Relaxed structures from a DFT study of an O vacancy near the interface of GeO2 on Ge(001)

They can include metastable forms and reference structures, such as a clean host or a free molecule. Learned potentials proposed many of the starting structures, and made any amorphous part.

A periodic cell (Ge124H6O62, charge -2), relaxed in r2SCAN:
192
Lattice="11.3532 0 0 0 11.3532 0 0.4811 -0.3806 28.5721" pbc="T T T"
O 5.088 4.787 0.087
H 4.501 9.096 0.117
O 5.878 0.492 0.617
O 3.222 2.815 0.817
O 8.583 8.197 0.847
H 11.175 5.441 1.072
Ge 2.042 7.423 1.249
Ge 7.261 1.365 1.312
Ge 9.755 9.452 1.329
Ge 1.994 1.642 1.357
Ge 4.327 4.034 1.492
Ge 10.199 4.345 1.487
Ge 3.894 9.103 1.5
Ge 7.438 7.058 1.638
Ge 0.223 8.38 2.639
Ge 3.085 11.162 2.635
Ge 0.209 2.741 2.706
Ge 2.965 5.636 2.718
Ge 8.631 11.184 2.667
Ge 5.941 2.777 2.822
Ge 5.759 8.315 2.88
Ge 8.75 5.553 2.999
Ge 4.497 1.24 4.123
Ge 10.114 1.257 4.076
Ge 1.552 9.877 4.114
Ge 1.584 4.177 4.156
Ge 10.22 7.028 4.23
Ge 7.209 9.839 4.169
Ge 7.28 4.146 4.317
Ge 4.414 6.874 4.283
Ge 3.048 2.715 5.507
Ge 8.739 2.674 5.59
Ge 0.222 5.57 5.645
Ge 2.979 8.412 5.557
Ge 8.705 8.446 5.556
Ge 0.152 11.249 5.572
Ge 5.863 11.244 5.636
Ge 5.838 5.523 5.714
Ge 1.596 1.331 6.953
Ge 7.303 1.296 7.039
Ge 10.128 4.134 7.013
Ge 1.619 6.995 7.05
Ge 7.293 7.02 6.999
Ge 4.415 9.813 7.001
Ge 10.095 9.84 7.025
Ge 4.413 4.084 7.059
Ge 2.999 -0.093 8.382
Ge 0.208 2.733 8.424
Ge 8.696 5.581 8.395
Ge 0.168 8.407 8.432
Ge 5.861 8.415 8.426
Ge 8.701 -0.106 8.475
Ge 5.872 2.703 8.451
Ge 3.029 5.563 8.463
Ge 4.413 1.295 9.837
Ge 7.284 4.178 9.822
Ge 10.094 6.982 9.85
Ge 1.607 9.837 9.817
Ge 10.146 1.322 9.864
Ge 1.597 4.147 9.882
Ge 4.465 6.99 9.866
Ge 7.258 9.83 9.881
Ge 8.729 2.798 11.227
Ge 3.041 8.449 11.244
Ge 0.215 -0.122 11.26
Ge 5.797 -0.111 11.272
Ge 3.037 2.725 11.29
Ge 5.87 5.556 11.277
Ge 11.515 5.576 11.271
Ge 8.683 8.399 11.288
Ge 7.226 1.404 12.554
Ge 1.603 7.027 12.624
Ge 1.638 1.268 12.706
Ge 4.443 4.165 12.722
Ge 10.119 4.17 12.732
Ge 7.253 6.977 12.715
Ge 10.146 9.821 12.674
Ge 4.4 9.844 12.759
Ge 8.644 -0.019 13.877
Ge 5.884 2.739 14.123
Ge 11.578 2.694 14.076
Ge 2.981 5.622 14.063
Ge 0.249 8.403 14.123
Ge 5.8 8.38 14.135
Ge 8.701 5.613 14.153
Ge 3.009 -0.099 14.258
Ge 7.333 9.872 15.3
Ge 10.07 1.264 15.377
Ge 1.64 4.138 15.468
Ge 4.55 1.284 15.622
Ge 7.284 4.177 15.562
Ge 4.28 7.041 15.602
Ge 10.198 6.975 15.562
Ge 1.57 9.805 15.721
Ge 9.18 8.955 16.569
Ge 10.893 10.782 16.731
Ge 8.957 2.892 16.814
Ge 6.044 -0.205 16.88
Ge 3.363 3.059 16.87
Ge 11.374 5.274 16.891
Ge 5.653 5.479 16.853
O 10.131 4.094 17.333
Ge 2.97 8.439 17.269
O 4.503 4.279 17.507
H 6.939 0.648 17.776
O 6.413 6.463 18.124
H 0.621 5.657 18.223
O 8.41 8.848 18.173
O 10.75 0.177 18.348
O 2.541 2.463 18.316
O 8.45 2.162 18.351
Ge 4.722 9.757 18.378
O 2.095 7.504 18.564
O 3.953 11.092 19.242
O 10.699 7.548 19.297
O 6.752 3.923 19.567
O 5.553 8.769 19.598
Ge 6.358 7.221 19.711
Ge 9.196 8.395 19.671
O 1.073 9.815 19.686
Ge 0.97 8.067 19.807
Ge 8.23 2.999 19.87
Ge 11.014 10.829 19.925
Ge 2.578 2.958 19.993
O 9.635 3.949 20.212
O 1.089 3.781 20.311
O 3.853 4.105 20.279
O 7.964 7.423 20.41
O 9.673 9.851 20.525
Ge 5.502 4.415 20.713
O 5.553 6.153 20.842
Ge 3.904 0.262 20.905
O 11.308 0.805 20.971
O 2.716 1.532 20.974
O 7.988 1.909 21.207
O 5.517 0.816 21.271
Ge 11.005 3.928 21.297
O 1.293 7.633 21.451
O 10.936 5.507 21.948
O 3.387 10.295 21.892
Ge 6.508 1.939 22.165
O 5.887 3.584 22.203
O 5.489 8.44 22.511
Ge 11.23 1.129 22.695
O 10.908 2.85 22.666
Ge 11.722 6.832 22.758
Ge 4.295 9.533 23.176
O 9.956 0.168 23.344
O 7.504 6.492 23.493
O 10.393 7.63 23.516
O 1.326 0.823 23.599
O 3.659 2.433 23.578
Ge 5.972 7.213 23.708
O 6.939 1.525 23.782
H 3.973 3.311 23.828
O 1.642 6.27 23.837
O 4.515 6.194 23.922
O 5.032 10.852 24.045
O 3.091 8.706 24.13
Ge 9.155 6.487 24.498
Ge 2.322 1.895 24.583
Ge 3.071 6.995 24.552
Ge 6.536 0.071 24.669
O 7.92 10.35 24.671
Ge 9.522 -0.292 24.988
O 5.898 8.253 25.155
O 1.537 3.199 25.341
O 10.698 9.873 25.505
O 3.056 0.805 25.738
O 8.691 7.731 25.834
H 9.45 0.881 25.942
Ge 11.457 4.22 25.851
O 6.322 0.608 26.323
O 2.987 6.814 26.287
Ge 7.089 7.994 26.409
O 10.507 2.881 26.78
Ge 11.466 9.28 26.936
O 1.797 9.762 26.88
Ge 2.702 -0.132 27.128
O 11.616 7.547 27.054
O 6.431 6.553 27.186
O 1.025 4.94 27.346
Ge 1.679 6.533 27.446
O 6.917 9.376 27.498
O 8.21 4.335 27.602
Ge 5.962 10.842 27.607
O 4.232 10.636 27.736
Ge 9.461 3.185 28.119
Ge 7.014 5.391 28.35
O 1.818 0.722 28.385
O 10.666 9.881 28.386
O 8.636 1.652 28.52

A periodic cell (Ge124H6O62, charge -1, net moment 1 μB), relaxed in r2SCAN:
192
Lattice="11.3532 0 0 0 11.3532 0 0.4811 -0.3806 28.5721" pbc="T T T"
O 5.056 4.802 0.105
H 4.435 9.207 0.104
O 5.841 0.543 0.6
O 3.186 2.827 0.832
O 8.58 8.229 0.83
H 11.17 5.451 1.056
Ge 7.244 1.387 1.301
Ge 2.047 7.444 1.28
Ge 9.761 9.477 1.327
Ge 1.976 1.654 1.417
Ge 4.303 4.036 1.51
Ge 10.193 4.365 1.5
Ge 3.883 9.152 1.508
Ge 7.443 7.097 1.649
Ge 0.191 2.761 2.738
Ge 2.96 5.647 2.741
Ge 0.213 8.4 2.654
Ge 3.067 11.182 2.686
Ge 8.618 11.204 2.658
Ge 5.932 2.79 2.829
Ge 5.749 8.345 2.88
Ge 8.748 5.584 3.009
Ge 4.497 1.258 4.148
Ge 10.091 1.273 4.088
Ge 1.536 9.888 4.143
Ge 1.568 4.201 4.18
Ge 10.218 7.046 4.25
Ge 7.2 9.865 4.173
Ge 7.272 4.169 4.318
Ge 4.408 6.9 4.29
Ge 3.033 2.73 5.527
Ge 8.721 2.692 5.602
Ge 2.969 8.426 5.578
Ge 8.691 8.462 5.566
Ge 0.129 11.263 5.589
Ge 5.827 5.542 5.72
Ge 0.209 5.587 5.67
Ge 5.858 11.258 5.655
Ge 1.581 1.342 6.967
Ge 10.113 4.146 7.028
Ge 7.281 7.034 7.01
Ge 4.406 9.827 7.016
Ge 10.079 9.852 7.042
Ge 7.292 1.312 7.056
Ge 4.404 4.102 7.069
Ge 1.61 7.009 7.069
Ge 2.984 -0.084 8.396
Ge 0.19 2.741 8.439
Ge 8.679 5.59 8.409
Ge 0.151 8.416 8.448
Ge 5.847 8.425 8.441
Ge 8.685 -0.096 8.492
Ge 5.854 2.714 8.466
Ge 3.015 5.57 8.48
Ge 7.269 4.186 9.837
Ge 1.593 9.844 9.831
Ge 4.397 1.304 9.851
Ge 10.131 1.329 9.88
Ge 1.582 4.15 9.895
Ge 4.453 6.996 9.879
Ge 10.077 6.988 9.863
Ge 7.243 9.838 9.896
Ge 8.707 2.799 11.244
Ge 0.199 -0.118 11.275
Ge 5.778 -0.107 11.287
Ge 3.019 2.727 11.306
Ge 5.854 5.56 11.294
Ge 11.495 5.576 11.284
Ge 3.021 8.448 11.258
Ge 8.665 8.403 11.302
Ge 7.204 1.407 12.574
Ge 1.585 7.025 12.636
Ge 1.622 1.267 12.721
Ge 4.425 4.167 12.736
Ge 10.101 4.17 12.744
Ge 7.236 6.981 12.729
Ge 10.129 9.823 12.685
Ge 4.382 9.844 12.771
Ge 8.625 -0.021 13.89
Ge 5.855 2.737 14.144
Ge 11.561 2.692 14.087
Ge 2.962 5.62 14.078
Ge 11.582 8.4 14.132
Ge 8.68 5.613 14.165
Ge 5.779 8.378 14.15
Ge 2.988 -0.106 14.276
Ge 7.313 9.872 15.313
Ge 10.055 1.258 15.386
Ge 1.622 4.134 15.481
Ge 4.522 1.279 15.647
Ge 7.261 4.179 15.573
Ge 4.262 7.035 15.618
Ge 10.18 6.974 15.571
Ge 1.552 9.791 15.736
Ge 9.161 8.954 16.579
Ge 10.88 10.776 16.739
Ge 8.939 2.891 16.807
Ge 6.024 -0.212 16.897
Ge 3.331 3.053 16.9
Ge 11.355 5.272 16.898
Ge 5.633 5.475 16.874
O 10.106 4.096 17.329
Ge 2.947 8.417 17.291
O 4.487 4.266 17.516
H 6.914 0.639 17.801
H 0.599 5.641 18.235
O 6.371 6.469 18.153
O 8.395 8.842 18.185
O 10.77 0.162 18.363
O 8.443 2.168 18.351
O 2.496 2.491 18.354
Ge 4.698 9.747 18.39
O 2.085 7.455 18.581
O 3.944 -0.25 19.241
O 10.672 7.51 19.317
O 6.749 3.942 19.57
O 5.522 8.773 19.628
Ge 6.34 7.231 19.736
Ge 9.185 8.392 19.679
O 1.083 9.757 19.688
Ge 0.949 8.015 19.813
Ge 8.234 3.025 19.858
Ge 11.043 10.797 19.929
Ge 2.579 2.975 20.034
O 9.639 3.981 20.202
O 3.849 4.14 20.275
O 1.103 3.798 20.418
O 7.947 7.439 20.434
O 9.69 9.839 20.532
Ge 5.498 4.426 20.721
Ge 3.923 0.259 20.906
O 5.569 6.16 20.893
O 11.414 0.749 20.982
O 2.77 1.554 21.016
O 8.002 1.923 21.189
O 5.545 0.773 21.3
Ge 10.973 3.901 21.33
O 1.241 7.578 21.47
O 3.426 10.278 21.891
Ge 6.527 1.939 22.143
O 10.887 5.431 22.102
O 5.876 3.57 22.199
O 10.767 2.771 22.639
O 5.566 8.455 22.55
Ge 11.229 1.087 22.692
Ge 11.723 6.782 22.8
Ge 4.335 9.537 23.184
O 9.994 0.043 23.29
O 3.533 2.617 23.588
O 7.567 6.469 23.581
O 10.391 7.572 23.604
O 1.299 0.887 23.678
Ge 6.018 7.21 23.738
O 6.948 1.53 23.765
H 3.915 3.459 23.866
O 4.557 6.191 23.934
O 1.648 6.285 23.898
O 3.121 8.692 24.107
O 4.989 10.861 24.121
Ge 2.193 2.1 24.592
Ge 9.178 6.525 24.578
Ge 3.109 6.998 24.564
Ge 6.525 0.094 24.666
O 7.893 10.352 24.655
Ge 9.503 -0.302 24.944
O 1.231 3.452 25.027
O 5.924 8.251 25.174
O 10.563 9.805 25.538
H 9.468 0.922 25.835
O 2.934 1.245 25.928
Ge 11.316 4.386 25.893
O 8.685 7.673 25.928
O 6.359 0.659 26.315
O 3.044 6.832 26.304
Ge 7.069 8.008 26.465
O 1.752 9.981 26.652
O 10.452 3.003 26.758
Ge 11.491 9.366 26.924
Ge 2.671 0.025 27.113
O 11.702 7.641 27.054
O 1.011 5.01 27.295
O 6.378 6.596 27.252
Ge 1.725 6.59 27.458
O 6.902 9.423 27.502
O 8.172 4.381 27.618
O 4.206 10.707 27.616
Ge 5.943 10.898 27.585
Ge 9.419 3.235 28.14
Ge 6.975 5.417 28.394
O 10.736 9.925 28.413
O 1.779 0.673 28.48
O 8.624 1.684 28.509

A periodic cell (Ge124H6O62, charge -1, net moment 1 μB), relaxed in r2SCAN:
192
Lattice="11.3532 0 0 0 11.3532 0 0.4811 -0.3806 28.5721" pbc="T T T"
O 1.466 0.773 0.026
O 5.118 4.666 0.089
H 4.15 9.417 0.121
O 5.857 0.542 0.441
O 3.204 2.765 0.809
O 8.639 8.199 0.751
H 11.2 5.415 1.021
Ge 7.258 1.334 1.252
Ge 2.064 7.422 1.336
Ge 9.785 9.458 1.321
Ge 2.03 1.603 1.481
Ge 4.315 3.971 1.507
Ge 10.225 4.334 1.478
Ge 7.478 7.082 1.565
Ge 3.838 9.18 1.577
Ge 8.615 11.167 2.649
Ge 0.207 2.733 2.725
Ge 2.987 5.604 2.741
Ge 0.216 8.383 2.674
Ge 5.943 2.728 2.816
Ge 5.774 8.324 2.81
Ge 3.062 11.174 2.813
Ge 8.754 5.558 2.962
Ge 10.098 1.254 4.073
Ge 4.531 1.239 4.208
Ge 1.584 4.168 4.181
Ge 10.21 7.016 4.243
Ge 7.206 9.826 4.165
Ge 1.513 9.865 4.192
Ge 7.283 4.145 4.286
Ge 4.44 6.888 4.257
Ge 3.046 2.718 5.549
Ge 8.73 2.678 5.585
Ge 2.986 8.398 5.567
Ge 8.694 8.434 5.568
Ge 0.108 11.252 5.609
Ge 5.843 5.524 5.698
Ge 0.22 5.566 5.663
Ge 5.889 11.221 5.68
Ge 1.58 1.329 6.978
Ge 10.12 4.13 7.024
Ge 7.285 7.012 7.015
Ge 4.411 9.803 7.024
Ge 7.317 1.303 7.061
Ge 4.417 4.103 7.072
Ge 1.627 6.996 7.061
Ge 10.07 9.837 7.053
Ge 2.985 -0.101 8.4
Ge 0.189 2.731 8.449
Ge 8.689 5.572 8.412
Ge 0.16 8.4 8.435
Ge 8.687 -0.108 8.506
Ge 5.862 2.701 8.459
Ge 3.017 5.559 8.48
Ge 5.848 8.403 8.45
Ge 4.4 1.299 9.85
Ge 7.269 4.175 9.841
Ge 1.586 9.834 9.835
Ge 10.13 1.32 9.897
Ge 1.587 4.147 9.898
Ge 4.449 6.984 9.893
Ge 10.093 6.98 9.858
Ge 7.242 9.832 9.905
Ge 0.197 -0.125 11.287
Ge 5.768 -0.118 11.291
Ge 3.017 2.718 11.303
Ge 8.695 2.79 11.257
Ge 5.852 5.545 11.303
Ge 11.498 5.568 11.286
Ge 3.016 8.443 11.266
Ge 8.666 8.387 11.29
Ge 7.178 1.409 12.591
Ge 1.582 7.02 12.648
Ge 1.632 1.263 12.727
Ge 4.416 4.156 12.75
Ge 10.099 4.168 12.747
Ge 7.244 6.977 12.726
Ge 10.116 9.815 12.687
Ge 4.376 9.841 12.785
Ge 8.606 -0.024 13.889
Ge 11.562 2.688 14.075
Ge 2.967 5.62 14.094
Ge 5.769 8.358 14.142
Ge 11.564 8.39 14.136
Ge 5.821 2.727 14.185
Ge 8.666 5.602 14.165
Ge 2.971 -0.125 14.29
Ge 7.28 9.875 15.308
Ge 10.053 1.259 15.369
Ge 1.602 4.145 15.481
Ge 7.247 4.185 15.593
Ge 4.263 7.042 15.648
Ge 10.155 6.973 15.573
Ge 4.477 1.266 15.7
Ge 1.544 9.762 15.748
Ge 9.141 8.972 16.558
Ge 10.882 10.779 16.72
Ge 8.939 2.89 16.792
Ge 3.288 3.083 16.938
Ge 11.327 5.273 16.894
Ge 5.625 5.479 16.923
Ge 5.989 11.112 16.926
Ge 2.872 8.341 17.309
O 10.09 4.093 17.364
O 4.498 4.245 17.549
H 6.88 0.591 17.848
H 0.577 5.655 18.227
O 8.354 8.877 18.169
O 10.828 0.196 18.343
O 6.338 6.393 18.292
O 8.473 2.161 18.352
O 2.399 2.716 18.445
Ge 4.614 9.714 18.385
O 2.075 7.39 18.687
O 3.868 -0.24 19.226
O 10.605 7.53 19.37
O 6.841 3.945 19.665
Ge 9.152 8.491 19.664
O 5.396 8.732 19.669
O 1.079 9.732 19.709
Ge 6.315 7.252 19.813
Ge 0.899 7.996 19.831
Ge 8.323 3 19.861
Ge 11.09 10.841 19.905
Ge 2.623 3.18 20.106
O 9.73 3.948 20.254
O 3.966 4.261 20.371
O 7.909 7.607 20.492
O 9.69 9.941 20.505
O 1.219 4.034 20.703
Ge 3.881 0.351 20.849
Ge 5.626 4.418 20.843
O 11.585 0.784 20.938
O 2.866 1.738 21.051
O 8.079 1.825 21.134
O 5.747 6.155 21.104
O 5.546 0.674 21.299
Ge 10.994 3.965 21.456
O 1.141 7.565 21.515
O 3.206 10.478 21.895
Ge 6.621 1.787 22.098
O 6.008 3.437 22.267
O 10.7 5.455 22.307
O 5.335 8.625 22.493
Ge 11.464 1.111 22.652
O 10.814 2.731 22.674
Ge 11.561 6.859 22.822
Ge 4.083 9.676 23.137
O 10.328 -0.088 23.213
O 7.491 7.031 23.356
O 10.231 7.935 23.357
O 7.195 1.106 23.608
Ge 5.79 7.384 23.637
O 1.488 0.952 23.693
O 3.761 2.572 23.73
H 4.122 3.442 23.935
O 4.404 6.324 23.894
O 1.397 6.501 24.054
O 2.957 8.8 24.116
O 4.972 10.849 24.099
Ge 8.709 8.022 24.178
O 8.185 9.92 24.202
Ge 6.643 -0.308 24.465
Ge 2.946 7.113 24.612
Ge 2.314 2.202 24.655
Ge 9.687 10.953 24.785
O 1.343 3.572 24.929
O 5.909 8.339 25.158
H 9.27 0.78 25.621
O 10.511 9.655 25.58
Ge 11.319 4.417 25.85
O 8.557 7.68 25.879
O 6.855 0.074 26.142
O 2.91 1.402 26.094
O 3.052 6.922 26.329
Ge 6.908 7.831 26.521
O 1.699 10.118 26.472
O 10.594 2.88 26.756
Ge 11.559 9.369 26.97
Ge 2.738 0.019 27.094
O 6.367 6.292 27.057
O 11.776 7.659 27.126
O 4.324 10.625 27.213
O 1.114 4.975 27.298
Ge 1.766 6.549 27.531
Ge 6.029 10.705 27.518
O 8.237 4.242 27.59
O 6.774 9.111 27.692
Ge 9.532 3.125 28.103
Ge 7.033 5.267 28.352
O 10.77 9.953 28.417
O 8.705 1.586 28.486

A periodic cell (Ge124H6O62), relaxed in r2SCAN:
192
Lattice="11.3532 0 0 0 11.3532 0 0.4811 -0.3806 28.5721" pbc="T T T"
H 4.31 9.358 0.04
O 4.95 4.872 0.133
O 5.748 0.601 0.543
O 3.139 2.844 0.834
O 8.569 8.25 0.785
H 11.129 5.435 0.983
Ge 7.178 1.388 1.274
Ge 2.019 7.442 1.274
Ge 9.767 9.48 1.325
Ge 1.951 1.661 1.446
Ge 4.25 4.044 1.535
Ge 10.158 4.371 1.492
Ge 3.844 9.193 1.471
Ge 7.445 7.14 1.676
Ge 8.582 11.21 2.623
Ge 0.152 2.766 2.742
Ge 0.186 8.393 2.666
Ge 3.032 11.189 2.71
Ge 5.899 2.794 2.823
Ge 2.92 5.652 2.76
Ge 5.717 8.384 2.852
Ge 8.738 5.604 3.017
Ge 10.048 1.275 4.077
Ge 4.474 1.265 4.157
Ge 1.524 4.208 4.192
Ge 1.509 9.884 4.153
Ge 7.174 9.883 4.164
Ge 7.248 4.177 4.305
Ge 4.383 6.928 4.274
Ge 10.207 7.046 4.273
Ge 3.001 2.733 5.528
Ge 8.692 2.698 5.598
Ge 2.948 8.432 5.587
Ge 8.662 8.468 5.561
Ge 11.445 11.264 5.583
Ge 0.185 5.586 5.697
Ge 5.801 5.555 5.703
Ge 5.84 11.268 5.661
Ge 1.554 1.336 6.965
Ge 10.086 4.139 7.036
Ge 7.259 7.033 7.007
Ge 4.391 9.828 7.02
Ge 10.053 9.852 7.042
Ge 7.273 1.318 7.061
Ge 4.382 4.11 7.06
Ge 1.596 7.009 7.079
Ge 2.963 -0.088 8.397
Ge 0.168 2.732 8.442
Ge 8.655 5.586 8.411
Ge 5.829 8.421 8.443
Ge 11.484 8.416 8.449
Ge 8.665 -0.096 8.495
Ge 5.832 2.719 8.463
Ge 2.999 5.567 8.486
Ge 4.381 1.3 9.848
Ge 7.25 4.18 9.843
Ge 1.577 9.837 9.835
Ge 10.115 1.321 9.886
Ge 1.566 4.139 9.894
Ge 4.44 6.989 9.885
Ge 10.061 6.981 9.862
Ge 7.228 9.832 9.897
Ge 8.69 2.789 11.249
Ge 5.762 -0.116 11.286
Ge 11.539 -0.126 11.279
Ge 3.005 2.716 11.305
Ge 5.838 5.551 11.301
Ge 11.48 5.565 11.281
Ge 3.007 8.436 11.263
Ge 8.651 8.394 11.299
Ge 7.19 1.392 12.579
Ge 1.576 7.003 12.64
Ge 1.617 1.252 12.723
Ge 4.41 4.149 12.738
Ge 10.092 4.158 12.747
Ge 7.227 6.971 12.73
Ge 10.119 9.808 12.684
Ge 4.373 9.831 12.774
Ge 8.616 -0.039 13.89
Ge 5.836 2.717 14.149
Ge 11.561 2.68 14.086
Ge 2.952 5.594 14.088
Ge 11.574 8.382 14.127
Ge 8.67 5.602 14.166
Ge 5.773 8.365 14.154
Ge 2.981 -0.124 14.283
Ge 7.308 9.857 15.321
Ge 10.061 1.235 15.374
Ge 1.621 4.105 15.5
Ge 7.248 4.162 15.565
Ge 4.264 7.006 15.618
Ge 10.175 6.961 15.569
Ge 4.511 1.257 15.664
Ge 1.549 9.76 15.736
Ge 9.161 8.94 16.581
Ge 10.887 10.757 16.736
Ge 8.939 2.875 16.769
Ge 3.323 3.02 16.939
Ge 11.348 5.257 16.893
Ge 5.628 5.447 16.887
Ge 6.015 11.115 16.91
O 10.083 4.094 17.312
Ge 2.943 8.37 17.29
O 4.482 4.241 17.535
H 6.896 0.607 17.828
H 0.58 5.601 18.242
O 6.368 6.447 18.167
O 8.404 8.82 18.194
O 8.475 2.154 18.324
O 10.822 0.134 18.369
O 2.515 2.437 18.41
Ge 4.694 9.699 18.395
O 2.097 7.372 18.575
O 10.669 7.446 19.34
O 3.941 11.057 19.254
O 6.739 3.907 19.533
Ge 9.2 8.371 19.68
O 5.512 8.736 19.654
O 1.123 9.669 19.668
Ge 8.253 3.036 19.807
Ge 6.353 7.205 19.751
Ge 0.957 7.935 19.797
Ge 11.111 10.743 19.916
Ge 2.615 2.916 20.088
O 9.627 4.042 20.191
O 3.828 4.155 20.278
O 1.114 3.692 20.508
O 7.959 7.435 20.455
O 9.744 9.811 20.53
Ge 5.493 4.388 20.693
Ge 4.004 0.175 20.923
O 5.625 6.113 20.922
O 11.611 0.654 20.972
O 2.936 1.54 21.113
O 8.047 1.903 21.117
O 5.642 0.639 21.322
Ge 10.941 3.842 21.329
O 1.233 7.505 21.47
O 3.575 10.143 21.888
Ge 6.586 1.893 22.077
O 5.864 3.489 22.148
O 10.923 5.309 22.246
O 10.57 2.634 22.526
Ge 11.28 1.047 22.642
O 5.784 8.332 22.598
Ge 0.498 6.652 22.822
O 10.203 -0.161 23.239
Ge 4.517 9.432 23.176
O 3.281 3.076 23.637
O 1.318 1.092 23.693
O 7.009 1.538 23.715
O 1.842 6.19 23.845
O 7.824 6.324 23.797
Ge 6.245 7.119 23.819
O 10.569 7.416 23.788
O 4.793 6.092 24.029
H 3.868 3.706 24.072
O 3.329 8.576 24.133
O 5.079 10.799 24.113
Ge 6.599 0.106 24.619
Ge 1.996 2.42 24.614
Ge 3.289 6.885 24.568
O 7.961 10.372 24.572
O 0.759 3.645 24.805
Ge 9.372 6.511 24.778
Ge 9.562 -0.29 24.869
O 6.162 8.235 25.177
H 9.568 1.024 25.626
O 10.352 9.752 25.685
Ge 11.033 4.532 25.875
O 2.719 1.726 26.059
O 8.794 7.484 26.161
O 6.445 0.695 26.259
O 3.134 6.633 26.296
O 1.612 10.404 26.344
Ge 7.16 8.015 26.578
O 10.218 3.17 26.679
O 0.583 7.82 26.834
Ge 11.562 9.515 26.888
Ge 2.634 0.281 27.029
O 0.759 5.179 27.143
Ge 1.747 6.629 27.402
O 6.331 6.695 27.366
O 4.171 10.843 27.361
O 6.934 9.5 27.489
Ge 5.92 10.961 27.512
O 8.044 4.427 27.648
Ge 9.29 3.29 28.171
O 1.778 0.667 28.506
O 8.557 1.705 28.479
Ge 6.888 5.463 28.481
O 10.922 9.916 28.473
